Relaxed point defects in Zr7O11N2 (P1)

Each is one defect in a periodic cell, named by the atoms that it adds and removes. Nearby atoms may have rearranged, and its site needn't be the most stable one. Unless it was free, the lattice is the bulk crystal's, which may come from another functional.

W in place of one Zr atom (N8O44WZr27, charge -2), loosely relaxed in r2SCAN:
80
Lattice="5.6535 -1.7176 -7.5088 5.6558 -7.7042 0.0214 -10.5047 -7.7318 -0.0679" pbc="T T T"
Zr 3.194 -9.507 -7.518
Zr 2.99 -3.957 -7.304
Zr 0.54 -11.685 -7.25
O -0.491 -8.307 -7.152
O 7.291 -7.94 -6.997
O 6.87 -5.495 -6.929
O 4.669 -10.906 -6.753
O -3.346 -10.724 -6.664
O -3.349 -8.127 -6.669
O 4.238 -13.715 -6.62
O 4.727 -8.253 -6.589
O 1.828 -13.192 -6.383
O 4.397 -5.533 -6.32
Zr -1.889 -14.361 -6.194
O 2.149 -8.141 -6.184
Zr 0.51 -6.667 -6.209
O -0.303 -15.838 -6.131
O 4.647 -2.978 -6.093
O 2.241 -10.713 -6.035
Zr -1.79 -9.416 -5.753
Zr 6.335 -9.423 -5.695
O -0.238 -10.725 -5.618
Zr 3.572 -12.214 -5.411
Zr 5.955 -4.478 -5.365
O 2.215 -3.199 -5.364
Zr 3.719 -7.092 -5.057
Zr 1.297 -14.781 -4.974
O 2.07 -5.869 -4.998
O -0.343 -13.538 -4.873
O -2.866 -13.291 -4.611
O -0.191 -8.213 -4.582
O -0.35 -5.459 -4.485
Zr 1.38 -9.601 -4.399
O 7.899 -8.295 -4.444
Zr 3.907 -1.884 -4.44
O -2.745 -8.254 -4.229
O 5.309 -8.204 -4.158
O -2.33 -10.713 -4.075
O 5.68 -10.618 -4.101
O -2.916 -5.765 -3.921
O 5.177 -5.749 -3.871
O -5.046 -10.963 -3.76
O 3.068 -10.906 -3.674
Zr 1.415 -4.426 -3.685
N -5.301 -8.347 -3.483
N 2.758 -8.22 -3.514
Zr -1.159 -12.332 -3.4
Zr -1.229 -6.973 -3.145
Zr 6.781 -6.966 -3.109
O 0.501 -10.909 -3.046
Zr -3.638 -9.575 -2.777
O 3.035 -3.005 -2.83
Zr 4.391 -9.538 -2.695
O 2.916 -5.722 -2.416
O -5.058 -5.622 -2.298
N -2.071 -13.907 -2.148
Zr 4.5 -4.525 -2.133
Zr -3.406 -4.392 -2.121
N 0.437 -6.512 -1.994
O -1.633 -8.623 -1.842
W 2.055 -7.696 -1.801
O 0.828 -3.808 -1.827
O 0.815 -0.952 -1.746
O -1.562 -11.314 -1.57
Zr -5.893 -7.299 -1.598
O -4.68 -13.755 -1.405
O -4.202 -11.166 -1.412
O -2.15 -5.994 -1.379
O -1.623 -3.426 -1.281
Zr 0.029 -9.919 -1.176
N -4.174 -8.505 -0.986
N 3.832 -8.253 -0.961
Zr 2.151 -2.534 -0.837
O -6.826 -8.924 -0.689
Zr -2.821 -12.573 -0.588
Zr -0.133 -5.114 -0.559
N -6.689 -11.541 -0.255
N -4.298 -3.697 -0.256
O 1.282 -8.596 -0.148
Zr 5.61 -7.68 0.013

W in place of one Zr atom (N8O44WZr27, charge -4), loosely relaxed in r2SCAN:
80
Lattice="5.6535 -1.7176 -7.5088 5.6558 -7.7042 0.0214 -10.5047 -7.7318 -0.0679" pbc="T T T"
Zr 3.154 -9.507 -7.521
Zr 2.932 -3.878 -7.299
Zr 0.555 -11.731 -7.248
O -0.547 -8.224 -7.202
O 6.87 -5.623 -6.958
O 4.735 -10.798 -6.797
O -3.358 -10.796 -6.679
O -3.298 -8.185 -6.67
O 4.697 -8.168 -6.659
O 7.46 -8.113 -6.742
O 4.209 -13.548 -6.578
O 1.614 -13.38 -6.518
O 4.383 -5.483 -6.391
Zr 0.526 -6.653 -6.292
O 2.092 -8.187 -6.204
O -0.252 -15.835 -6.115
Zr -1.875 -14.392 -6.146
O 4.652 -2.974 -6.111
O 2.321 -10.828 -6.042
Zr 6.285 -9.504 -5.82
O -0.2 -10.687 -5.684
Zr -1.762 -9.377 -5.726
Zr 5.945 -4.495 -5.431
O 2.233 -3.028 -5.429
Zr 3.934 -11.98 -5.196
Zr 3.761 -7.103 -5.079
O 2.142 -5.837 -5.052
Zr 1.315 -14.757 -5.001
O -0.354 -13.531 -4.833
O -2.878 -13.231 -4.609
O -0.243 -8.279 -4.593
O -0.239 -5.704 -4.531
Zr 1.392 -9.571 -4.43
Zr 3.859 -1.92 -4.43
O 5.48 -10.885 -4.277
O 5.439 -8.306 -4.215
O -2.749 -8.19 -4.214
O 8.108 -8.155 -4.21
O -2.3 -10.662 -4.089
O -2.867 -5.671 -3.984
O 5.143 -5.799 -3.908
O -5.029 -10.992 -3.798
O 3.008 -10.836 -3.638
N 2.864 -8.234 -3.594
N -5.276 -8.374 -3.471
Zr -1.2 -12.336 -3.391
Zr 1.304 -4.812 -3.383
O 0.482 -10.931 -3.097
Zr 6.807 -6.972 -3.094
Zr -1.245 -6.944 -3.118
Zr -3.643 -9.551 -2.792
O 3.043 -3.084 -2.808
Zr 4.417 -9.495 -2.702
O 2.927 -5.762 -2.371
O -5.077 -5.643 -2.322
Zr -3.467 -4.389 -2.184
N -2.083 -13.862 -2.13
Zr 4.544 -4.499 -2.147
W 2.053 -7.665 -1.875
N 0.458 -6.375 -1.912
O 0.691 -3.569 -1.851
O -1.649 -8.602 -1.843
Zr -5.933 -7.336 -1.65
O 0.831 -0.893 -1.744
O -1.572 -11.293 -1.582
O -4.195 -11.15 -1.467
O -4.693 -13.735 -1.393
O -2.296 -6.018 -1.372
Zr 0.016 -9.886 -1.283
O -1.753 -3.386 -1.307
N -4.197 -8.503 -0.977
N 3.84 -8.266 -0.991
Zr 2.164 -2.571 -0.815
O -6.839 -8.926 -0.711
Zr -0.414 -4.933 -0.668
Zr -2.794 -12.53 -0.511
N -6.692 -11.554 -0.267
N -4.349 -3.654 -0.293
O 1.256 -8.581 -0.241
Zr 5.608 -7.682 0.005

W in place of one Zr atom (N8O44WZr27, charge -3, atomic moments summing to 0.9 μB), loosely relaxed in r2SCAN:
80
Lattice="5.6535 -1.7176 -7.5088 5.6558 -7.7042 0.0214 -10.5047 -7.7318 -0.0679" pbc="T T T"
Zr 3.15 -9.491 -7.517
Zr 2.951 -3.911 -7.278
Zr 0.556 -11.731 -7.238
O -0.546 -8.209 -7.203
O 6.861 -5.61 -6.967
O 4.729 -10.773 -6.803
O 7.454 -8.103 -6.838
O -3.358 -10.799 -6.68
O -3.3 -8.183 -6.671
O 4.725 -8.155 -6.665
O 4.225 -13.537 -6.566
O 1.635 -13.368 -6.505
O 4.395 -5.494 -6.369
Zr 0.512 -6.646 -6.266
Zr -1.876 -14.397 -6.167
O 2.107 -8.173 -6.198
O -0.255 -15.838 -6.117
O 4.654 -2.98 -6.099
O 2.317 -10.804 -6.033
Zr 6.32 -9.477 -5.8
O -0.2 -10.681 -5.676
Zr -1.778 -9.394 -5.737
Zr 5.957 -4.489 -5.404
O 2.228 -3.061 -5.42
Zr 3.929 -11.959 -5.214
Zr 3.761 -7.117 -5.059
Zr 1.308 -14.753 -5.001
O 2.144 -5.829 -5.048
O -0.359 -13.53 -4.852
O -2.876 -13.25 -4.62
O -0.247 -8.255 -4.603
O -0.247 -5.639 -4.475
Zr 1.388 -9.57 -4.414
Zr 3.863 -1.919 -4.434
O 5.466 -10.856 -4.281
O 8.044 -8.197 -4.288
O 5.416 -8.297 -4.211
O -2.763 -8.208 -4.217
O -2.317 -10.675 -4.095
O -2.83 -5.68 -3.975
O 5.149 -5.798 -3.895
O -5.036 -10.994 -3.783
O 2.999 -10.849 -3.626
N 2.85 -8.236 -3.57
N -5.298 -8.376 -3.467
Zr -1.203 -12.341 -3.4
Zr 1.372 -4.764 -3.421
O 0.474 -10.926 -3.085
Zr -1.258 -6.977 -3.146
Zr 6.804 -6.98 -3.098
Zr -3.658 -9.558 -2.789
O 3.025 -3.101 -2.821
Zr 4.41 -9.509 -2.702
O 2.919 -5.752 -2.378
O -5.072 -5.657 -2.35
Zr -3.49 -4.395 -2.171
N -2.082 -13.874 -2.143
Zr 4.555 -4.504 -2.132
N 0.434 -6.275 -2.018
O -1.648 -8.596 -1.85
O 0.67 -3.585 -1.864
W 2.041 -7.671 -1.832
O 0.843 -0.899 -1.748
O -1.571 -11.304 -1.578
Zr -5.932 -7.333 -1.637
O -4.194 -11.156 -1.455
O -4.694 -13.743 -1.391
O -2.239 -6.001 -1.41
Zr 0.006 -9.888 -1.262
O -1.736 -3.438 -1.31
N -4.192 -8.504 -0.973
N 3.847 -8.302 -0.977
Zr 2.158 -2.558 -0.83
O -6.845 -8.923 -0.701
Zr -0.367 -4.922 -0.614
Zr -2.787 -12.538 -0.507
N -6.699 -11.548 -0.271
N -4.346 -3.675 -0.284
O 1.272 -8.617 -0.213
Zr 5.609 -7.689 0.006

W in place of one Zr atom (N8O44WZr27, charge -1, atomic moments summing to 0.9 μB), loosely relaxed in r2SCAN:
80
Lattice="5.6535 -1.7176 -7.5088 5.6558 -7.7042 0.0214 -10.5047 -7.7318 -0.0679" pbc="T T T"
Zr 3.097 -3.898 -7.273
Zr 0.557 -11.691 -7.246
O -0.488 -8.198 -7.152
O 7.559 -8.249 -7.105
O 4.452 -13.344 -6.901
O 6.875 -5.726 -6.933
O 4.764 -10.739 -6.668
O -3.271 -8.149 -6.687
O -3.246 -10.767 -6.595
O 4.808 -8.107 -6.596
O 1.945 -13.23 -6.357
O 4.313 -5.546 -6.346
O -0.233 -15.853 -6.15
Zr -1.876 -14.452 -6.243
Zr 0.572 -6.672 -6.202
O 2.273 -10.74 -6.104
O 2.196 -8.173 -6.1
O 4.654 -2.931 -6.002
Zr -1.759 -9.393 -5.722
Zr 6.338 -9.396 -5.689
O -0.171 -10.738 -5.552
O 2.242 -3 -5.612
Zr 5.96 -4.471 -5.489
Zr 3.594 -12.178 -5.36
Zr 1.255 -14.828 -5.024
O -0.335 -13.534 -4.959
Zr 3.741 -7.092 -4.982
O 2.131 -5.813 -4.959
O -2.852 -13.243 -4.636
O -0.379 -5.583 -4.561
Zr 1.406 -9.655 -4.496
O -0.198 -8.254 -4.533
O 7.866 -8.221 -4.482
Zr 3.831 -1.916 -4.403
O 5.8 -10.768 -4.151
O -2.77 -8.221 -4.211
O -2.305 -10.655 -4.12
O 5.236 -8.316 -4.082
O 5.122 -5.763 -3.911
O -2.881 -5.72 -3.9
O -5.005 -10.972 -3.748
O 3.079 -10.818 -3.71
Zr -1.194 -12.334 -3.503
N -5.335 -8.353 -3.471
Zr 1.285 -4.698 -3.486
N 2.438 -8.098 -3.388
Zr -1.257 -6.996 -3.126
Zr 6.789 -6.916 -3.138
O 0.591 -10.722 -2.871
Zr -3.635 -9.588 -2.8
O 3.003 -3.05 -2.841
Zr 4.932 -9.749 -2.454
O 0.52 -13.284 -2.387
O 2.913 -5.605 -2.262
N -2.059 -13.889 -2.182
Zr -5.932 -12.164 -2.195
Zr -3.497 -4.385 -2.229
N 0.405 -6.215 -2.083
O -1.73 -11.298 -1.755
O -1.52 -8.608 -1.782
W 2.19 -7.391 -1.751
O 0.67 -3.565 -1.824
O 1.037 -0.877 -1.826
Zr -5.885 -7.306 -1.621
O -4.645 -13.722 -1.416
O -4.223 -11.139 -1.365
O -2.24 -6.033 -1.361
O -1.782 -3.507 -1.362
N 3.884 -8.333 -1.058
N -4.145 -8.473 -1.001
Zr -0.217 -10.248 -0.828
O 1.335 -8.851 -0.698
Zr 2.143 -2.506 -0.747
Zr -2.838 -12.619 -0.621
O -6.788 -8.886 -0.619
Zr -0.391 -4.919 -0.577
N -6.673 -11.508 -0.244
N -4.242 -3.783 -0.242
Zr -2.431 -7.732 -0.041
Zr -0.02 -0.097 -0.024

W in place of one Zr atom (N8O44WZr27, charge +1, atomic moments summing to 0.9 μB), loosely relaxed in r2SCAN:
80
Lattice="5.6535 -1.7176 -7.5088 5.6558 -7.7042 0.0214 -10.5047 -7.7318 -0.0679" pbc="T T T"
Zr 0.582 -11.689 -7.235
O -0.497 -8.188 -7.156
Zr 2.988 -3.917 -7.244
O 7.546 -8.223 -7.085
O 6.878 -5.647 -6.962
O 4.451 -13.338 -6.923
O -3.359 -10.782 -6.721
O 4.756 -10.736 -6.668
O -3.28 -8.14 -6.671
O 4.803 -8.099 -6.606
O 1.952 -13.227 -6.365
O 4.383 -5.517 -6.329
Zr -1.883 -14.44 -6.241
Zr 0.563 -6.672 -6.192
O -0.246 -15.871 -6.136
O 2.27 -10.732 -6.086
O 2.201 -8.152 -6.093
O 4.693 -3.005 -6.091
Zr -1.764 -9.408 -5.738
Zr 6.337 -9.383 -5.719
O 2.259 -2.986 -5.586
O -0.179 -10.743 -5.541
Zr 3.598 -12.187 -5.377
Zr 6.009 -4.482 -5.389
O -0.329 -13.539 -4.966
Zr -4.382 -7.105 -5.01
Zr 3.741 -7.07 -4.999
O 2.14 -5.784 -4.947
O -2.838 -13.292 -4.64
O -0.202 -8.258 -4.551
O -0.376 -5.577 -4.558
Zr 1.395 -9.652 -4.494
O 7.869 -8.251 -4.459
Zr 3.861 -1.931 -4.452
O 5.811 -10.769 -4.17
O -2.385 -10.713 -4.201
O -2.747 -8.235 -4.202
O 5.213 -8.327 -4.114
O 5.166 -5.784 -3.876
O -2.886 -5.722 -3.904
O -5.034 -10.975 -3.759
O 3.123 -10.817 -3.695
Zr -1.192 -12.342 -3.516
N -5.327 -8.364 -3.475
Zr 1.304 -4.684 -3.457
N 2.464 -8.114 -3.369
Zr -1.248 -6.995 -3.133
Zr 6.809 -6.971 -3.11
O 0.61 -10.717 -2.87
Zr -3.63 -9.584 -2.796
O 2.993 -3.068 -2.839
Zr 4.83 -9.785 -2.61
O 0.526 -13.278 -2.385
N -2.064 -13.895 -2.18
Zr -5.913 -12.181 -2.192
O 2.931 -5.621 -2.236
Zr -3.488 -4.394 -2.21
N 0.44 -6.207 -2.081
O -1.74 -11.278 -1.792
O -1.512 -8.597 -1.779
O 0.591 -3.481 -1.792
O 0.91 -0.918 -1.771
W 2.212 -7.403 -1.74
Zr -5.874 -7.3 -1.618
O -4.651 -13.731 -1.386
O -4.221 -11.145 -1.376
O -2.21 -6.005 -1.367
O -1.785 -3.445 -1.311
N -4.141 -8.473 -0.996
N 3.912 -8.411 -1.009
Zr -0.234 -10.238 -0.844
Zr 2.231 -2.536 -0.794
O 1.322 -8.826 -0.654
Zr -2.818 -12.6 -0.62
O -6.789 -8.873 -0.593
Zr -0.389 -4.938 -0.58
N -6.655 -11.51 -0.248
N -4.247 -3.768 -0.234
Zr -2.431 -7.728 -0.034
Zr 5.626 -7.693 0.015

W in place of one Zr atom (N8O44WZr27, charge +2), relaxed in HSE06:
80
Lattice="5.6535 -1.7176 -7.5088 5.6558 -7.7042 0.0214 -10.5047 -7.7318 -0.0679" pbc="T T T"
Zr 0.57 -11.686 -7.238
Zr 2.986 -3.933 -7.229
O -0.523 -8.191 -7.142
O 7.556 -8.241 -7.055
O 4.472 -13.34 -6.905
O 6.855 -5.606 -6.945
O -3.387 -10.765 -6.741
O 4.75 -10.738 -6.694
O -3.3 -8.135 -6.656
O 4.799 -8.104 -6.648
O 1.959 -13.216 -6.371
O 4.385 -5.53 -6.359
Zr -1.87 -14.422 -6.247
Zr 0.546 -6.685 -6.155
O -0.249 -15.867 -6.116
O 2.28 -10.716 -6.081
O 2.205 -8.145 -6.073
O 4.642 -3.006 -6.061
Zr -1.799 -9.439 -5.762
Zr 6.298 -9.337 -5.73
O -0.178 -10.711 -5.562
O 2.124 -3.142 -5.469
Zr 3.593 -12.187 -5.377
Zr 6.028 -4.453 -5.349
Zr 1.289 -14.788 -4.984
O -0.336 -13.53 -4.974
Zr 3.726 -7.031 -5.044
O 2.118 -5.813 -4.888
O -2.853 -13.338 -4.632
O -0.177 -8.22 -4.553
Zr 1.365 -9.669 -4.493
O -0.364 -5.516 -4.514
O 7.862 -8.294 -4.446
Zr 3.913 -1.863 -4.43
O -2.404 -10.761 -4.229
O -2.729 -8.26 -4.209
O 5.225 -8.213 -4.179
O 5.626 -10.613 -4.142
O -2.885 -5.757 -3.925
O 5.147 -5.729 -3.861
Zr 1.351 -4.29 -3.758
O -5.013 -10.943 -3.742
O 3.028 -10.859 -3.683
Zr -1.212 -12.377 -3.496
N -5.301 -8.344 -3.468
N 2.592 -8.239 -3.291
Zr -1.269 -7.029 -3.166
Zr 6.798 -6.986 -3.098
O 3.023 -3.084 -2.874
O 0.587 -10.701 -2.843
Zr -3.606 -9.584 -2.775
Zr 4.408 -9.487 -2.695
O 0.528 -13.282 -2.378
N -2.067 -13.912 -2.174
Zr -5.883 -12.179 -2.177
Zr -3.493 -4.42 -2.18
O 3.065 -5.781 -2.059
N 0.471 -6.548 -1.983
O 0.803 -3.84 -1.857
O -1.748 -11.294 -1.78
O -1.587 -8.617 -1.794
O 0.769 -0.969 -1.782
W 2.126 -7.34 -1.709
Zr -5.881 -7.308 -1.589
O -4.624 -13.742 -1.385
O -4.227 -11.154 -1.362
O -2.162 -5.966 -1.402
O -1.716 -3.357 -1.33
N -4.157 -8.477 -0.982
N 3.85 -8.37 -0.94
Zr -0.23 -10.251 -0.849
Zr 2.179 -2.572 -0.831
Zr -2.812 -12.612 -0.603
O -6.821 -8.892 -0.624
O 1.343 -8.844 -0.628
Zr -0.383 -4.894 -0.594
N -6.68 -11.5 -0.258
N -4.226 -3.774 -0.224
Zr -2.43 -7.732 -0.036
Zr 5.618 -7.697 0.019

W in place of one Zr atom (N8O44WZr27, charge +1, atomic moments summing to 1 μB), relaxed in HSE06:
80
Lattice="5.6535 -1.7176 -7.5088 5.6558 -7.7042 0.0214 -10.5047 -7.7318 -0.0679" pbc="T T T"
Zr 0.586 -11.683 -7.243
O -0.499 -8.186 -7.154
Zr 2.991 -3.911 -7.248
O 7.541 -8.215 -7.084
O 6.883 -5.639 -6.961
O 4.457 -13.33 -6.921
O -3.362 -10.779 -6.73
O 4.754 -10.735 -6.675
O -3.281 -8.135 -6.665
O 4.803 -8.095 -6.606
O 1.956 -13.223 -6.367
O 4.39 -5.511 -6.332
Zr -1.883 -14.439 -6.243
Zr 0.564 -6.672 -6.195
O -0.246 -15.872 -6.132
O 2.275 -10.73 -6.084
O 2.205 -8.153 -6.082
O 4.698 -3.002 -6.086
Zr -1.765 -9.406 -5.728
Zr 6.337 -9.381 -5.712
O -0.174 -10.727 -5.556
O 2.26 -2.972 -5.595
Zr 3.601 -12.188 -5.378
Zr 6.015 -4.481 -5.388
Zr 1.272 -14.807 -4.988
O -0.334 -13.543 -4.964
Zr 3.744 -7.059 -5.007
O 2.137 -5.784 -4.948
O -2.839 -13.302 -4.638
O -0.202 -8.261 -4.55
O -0.376 -5.587 -4.56
Zr 1.391 -9.658 -4.497
O 7.862 -8.251 -4.461
Zr 3.858 -1.931 -4.45
O 5.809 -10.768 -4.169
O -2.386 -10.72 -4.202
O -2.751 -8.237 -4.198
O 5.202 -8.33 -4.113
O 5.173 -5.786 -3.877
O -2.878 -5.724 -3.906
O -5.04 -10.977 -3.76
O 3.12 -10.818 -3.691
Zr -1.204 -12.36 -3.507
N -5.326 -8.365 -3.476
N 2.471 -8.114 -3.361
Zr 1.292 -4.691 -3.448
Zr -1.248 -6.999 -3.129
Zr 6.805 -6.975 -3.107
O 0.62 -10.717 -2.866
Zr -3.642 -9.582 -2.803
O 3.003 -3.062 -2.834
Zr 4.82 -9.786 -2.608
O 0.527 -13.285 -2.386
N -2.069 -13.896 -2.178
Zr -5.917 -12.18 -2.194
O 2.927 -5.617 -2.243
Zr -3.491 -4.4 -2.208
N 0.437 -6.209 -2.086
O -1.728 -11.292 -1.787
O -1.517 -8.593 -1.773
O 0.59 -3.483 -1.793
O 0.892 -0.912 -1.769
W 2.218 -7.406 -1.739
Zr -5.872 -7.302 -1.612
O -4.649 -13.728 -1.388
O -4.221 -11.143 -1.377
O -2.203 -6.006 -1.372
O -1.788 -3.449 -1.311
N -4.139 -8.474 -0.998
N 3.92 -8.423 -1.006
Zr -0.23 -10.238 -0.845
Zr 2.23 -2.538 -0.8
O 1.33 -8.835 -0.659
Zr -2.818 -12.595 -0.615
O -6.783 -8.88 -0.605
Zr -0.385 -4.933 -0.581
N -6.658 -11.508 -0.252
N -4.249 -3.765 -0.238
Zr -2.427 -7.727 -0.034
Zr 5.628 -7.693 0.018

W in place of one Zr atom (N8O44WZr27), loosely relaxed in HSE06:
80
Lattice="5.6535 -1.7176 -7.5088 5.6558 -7.7042 0.0214 -10.5047 -7.7318 -0.0679" pbc="T T T"
Zr 2.998 -3.88 -7.273
Zr 0.58 -11.681 -7.239
O -0.493 -8.188 -7.163
O 7.553 -8.22 -7.081
O 6.881 -5.647 -6.963
O 4.456 -13.327 -6.919
O -3.363 -10.786 -6.731
O 4.732 -10.741 -6.662
O -3.264 -8.129 -6.664
O 4.793 -8.099 -6.612
O 1.954 -13.225 -6.365
O 4.393 -5.508 -6.33
Zr -1.885 -14.443 -6.246
Zr 0.57 -6.668 -6.202
O -0.235 -15.864 -6.134
O 2.266 -10.735 -6.077
O 2.197 -8.158 -6.089
O 4.704 -2.991 -6.078
Zr -1.762 -9.401 -5.72
Zr 6.348 -9.405 -5.734
O -0.176 -10.725 -5.556
O 2.288 -2.967 -5.57
Zr 3.598 -12.194 -5.368
Zr 6.003 -4.486 -5.398
O -0.333 -13.546 -4.959
Zr -4.378 -7.106 -5.011
Zr 3.741 -7.067 -4.998
O 2.128 -5.793 -4.963
O -2.841 -13.293 -4.642
O -0.214 -8.271 -4.561
O -0.379 -5.604 -4.56
Zr 1.397 -9.644 -4.482
O 7.879 -8.237 -4.465
Zr 3.857 -1.927 -4.445
O 5.819 -10.771 -4.177
O -2.378 -10.713 -4.192
O -2.755 -8.242 -4.194
O 5.235 -8.328 -4.129
O 5.17 -5.789 -3.88
O -2.873 -5.735 -3.905
O -5.041 -10.985 -3.76
O 3.123 -10.83 -3.699
Zr -1.203 -12.362 -3.505
N -5.318 -8.363 -3.473
N 2.513 -8.122 -3.383
Zr 1.29 -4.703 -3.435
Zr -1.221 -7.013 -3.106
Zr 6.804 -6.975 -3.117
O 0.625 -10.718 -2.867
Zr -3.649 -9.582 -2.802
O 3.017 -3.017 -2.815
Zr 4.819 -9.772 -2.612
O 0.52 -13.291 -2.394
O 2.893 -5.571 -2.282
N -2.069 -13.893 -2.181
Zr -5.941 -12.184 -2.197
Zr -3.493 -4.408 -2.212
N 0.422 -6.178 -2.072
O -1.726 -11.3 -1.785
O -1.517 -8.597 -1.761
W 2.172 -7.416 -1.76
O 0.584 -3.456 -1.787
O 0.925 -0.891 -1.773
Zr -5.873 -7.303 -1.611
O -4.647 -13.719 -1.393
O -4.223 -11.138 -1.375
O -2.228 -6.019 -1.371
O -1.801 -3.463 -1.321
N -4.142 -8.477 -0.996
N 3.957 -8.452 -1.02
Zr -0.223 -10.238 -0.832
Zr 2.227 -2.535 -0.801
Zr -2.826 -12.593 -0.617
O -6.781 -8.882 -0.602
O 1.31 -8.839 -0.564
Zr -0.4 -4.927 -0.592
N -4.257 -3.783 -0.254
N -6.656 -11.509 -0.248
Zr -2.435 -7.728 -0.025
Zr 5.616 -7.697 0.003

W in place of one Zr atom (N8O44WZr27, charge -1, atomic moments summing to 1 μB), relaxed in HSE06:
80
Lattice="5.6535 -1.7176 -7.5088 5.6558 -7.7042 0.0214 -10.5047 -7.7318 -0.0679" pbc="T T T"
Zr 0.559 -11.685 -7.256
Zr 3.103 -3.894 -7.277
O -0.491 -8.198 -7.15
O 7.553 -8.241 -7.102
O 4.457 -13.338 -6.899
O 6.878 -5.717 -6.932
O 4.765 -10.737 -6.675
O -3.27 -8.143 -6.682
O -3.245 -10.763 -6.597
O 4.809 -8.103 -6.595
O 1.945 -13.229 -6.361
O 4.32 -5.542 -6.348
Zr -1.877 -14.448 -6.245
Zr 0.573 -6.672 -6.204
O -0.234 -15.85 -6.143
O 2.278 -10.741 -6.106
O 2.2 -8.176 -6.089
O 4.656 -2.93 -5.998
Zr -1.762 -9.391 -5.708
Zr 6.336 -9.392 -5.679
O -0.166 -10.72 -5.568
O 2.241 -2.988 -5.621
Zr 5.963 -4.473 -5.494
Zr 3.595 -12.181 -5.363
Zr 1.249 -14.826 -5.025
O -0.341 -13.537 -4.957
Zr 3.746 -7.085 -4.988
O 2.128 -5.819 -4.961
O -2.855 -13.25 -4.634
O -0.379 -5.59 -4.565
Zr 1.404 -9.665 -4.501
O -0.203 -8.258 -4.533
O 7.86 -8.222 -4.484
Zr 3.832 -1.914 -4.4
O -2.778 -8.221 -4.207
O 5.801 -10.767 -4.149
O -2.299 -10.655 -4.113
O 5.227 -8.316 -4.074
O 5.129 -5.764 -3.916
O -2.87 -5.719 -3.9
O -5.007 -10.973 -3.75
O 3.069 -10.825 -3.71
Zr -1.204 -12.35 -3.492
N -5.335 -8.354 -3.472
Zr 1.274 -4.707 -3.481
N 2.441 -8.101 -3.383
Zr -1.258 -6.997 -3.121
Zr 6.784 -6.918 -3.133
O 0.595 -10.728 -2.871
Zr -3.646 -9.585 -2.804
O 3.012 -3.044 -2.842
O 0.522 -13.293 -2.389
Zr 4.942 -9.754 -2.437
O 2.91 -5.604 -2.271
N -2.063 -13.889 -2.181
Zr -5.938 -12.162 -2.198
Zr -3.502 -4.392 -2.229
N 0.398 -6.211 -2.087
O -1.525 -8.603 -1.777
W 2.192 -7.393 -1.753
O 0.676 -3.57 -1.823
O 1.027 -0.87 -1.82
O -1.719 -11.311 -1.748
Zr -5.883 -7.307 -1.616
O -4.641 -13.714 -1.424
O -4.226 -11.136 -1.367
O -2.232 -6.031 -1.361
O -1.786 -3.508 -1.363
N 3.892 -8.342 -1.055
N -4.145 -8.472 -1.003
Zr -0.211 -10.249 -0.829
O 1.347 -8.864 -0.71
Zr 2.136 -2.505 -0.747
Zr -2.841 -12.615 -0.619
O -6.782 -8.894 -0.633
Zr -0.387 -4.911 -0.578
N -6.677 -11.506 -0.251
N -4.246 -3.786 -0.247
Zr -2.427 -7.732 -0.043
Zr -0.016 -0.101 -0.021

W in place of one Zr atom (N8O44WZr27, charge -2), loosely relaxed in HSE06:
80
Lattice="5.6535 -1.7176 -7.5088 5.6558 -7.7042 0.0214 -10.5047 -7.7318 -0.0679" pbc="T T T"
Zr 3.197 -9.502 -7.515
Zr 0.545 -11.682 -7.256
Zr 2.992 -3.94 -7.315
O -0.503 -8.303 -7.156
O 7.273 -7.932 -6.968
O 6.88 -5.485 -6.932
O 4.656 -10.911 -6.764
O -3.343 -10.716 -6.672
O -3.35 -8.117 -6.664
O 4.247 -13.705 -6.623
O 4.725 -8.251 -6.582
O 1.832 -13.188 -6.383
O 4.406 -5.533 -6.316
Zr -1.89 -14.363 -6.195
O 2.149 -8.139 -6.179
Zr 0.513 -6.672 -6.211
O -0.305 -15.842 -6.126
O 4.652 -2.975 -6.096
O 2.244 -10.708 -6.031
Zr -1.793 -9.411 -5.743
Zr 6.339 -9.422 -5.683
O -0.237 -10.71 -5.633
Zr 3.571 -12.218 -5.408
Zr 5.961 -4.477 -5.369
O 2.218 -3.19 -5.366
Zr 3.717 -7.089 -5.055
Zr 1.293 -14.781 -4.971
O 2.068 -5.866 -5.008
O -0.347 -13.539 -4.871
O -2.864 -13.3 -4.61
O -0.196 -8.217 -4.587
O -0.344 -5.464 -4.481
Zr 1.376 -9.608 -4.398
O 7.897 -8.301 -4.437
Zr 3.902 -1.894 -4.435
O -2.75 -8.26 -4.226
O 5.305 -8.204 -4.15
O -2.329 -10.719 -4.076
O 5.682 -10.621 -4.102
O -2.907 -5.774 -3.925
O 5.188 -5.75 -3.874
O -5.05 -10.964 -3.766
O 3.058 -10.91 -3.673
Zr 1.41 -4.433 -3.683
N -5.299 -8.351 -3.484
N 2.754 -8.235 -3.514
Zr -1.164 -12.339 -3.392
Zr -1.221 -6.983 -3.136
Zr 6.781 -6.97 -3.106
O 0.496 -10.908 -3.042
Zr -3.645 -9.575 -2.781
O 3.035 -3.011 -2.823
Zr 4.38 -9.541 -2.697
O 2.919 -5.708 -2.443
O -5.055 -5.626 -2.302
N -2.071 -13.898 -2.15
Zr 4.496 -4.527 -2.14
Zr -3.41 -4.391 -2.125
N 0.436 -6.508 -1.986
O -1.638 -8.621 -1.836
W 2.055 -7.709 -1.799
O 0.838 -3.814 -1.823
O 0.809 -0.947 -1.738
O -1.559 -11.324 -1.574
Zr -5.89 -7.3 -1.596
O -4.674 -13.753 -1.409
O -4.205 -11.164 -1.411
O -2.147 -5.991 -1.385
O -1.635 -3.422 -1.286
Zr 0.025 -9.918 -1.175
N -4.174 -8.505 -0.985
N 3.841 -8.257 -0.961
Zr 2.16 -2.532 -0.837
O -6.814 -8.933 -0.703
Zr -2.821 -12.565 -0.583
Zr -0.126 -5.115 -0.553
N -6.689 -11.541 -0.259
N -4.304 -3.684 -0.273
O 1.277 -8.601 -0.144
Zr 5.617 -7.676 0.016
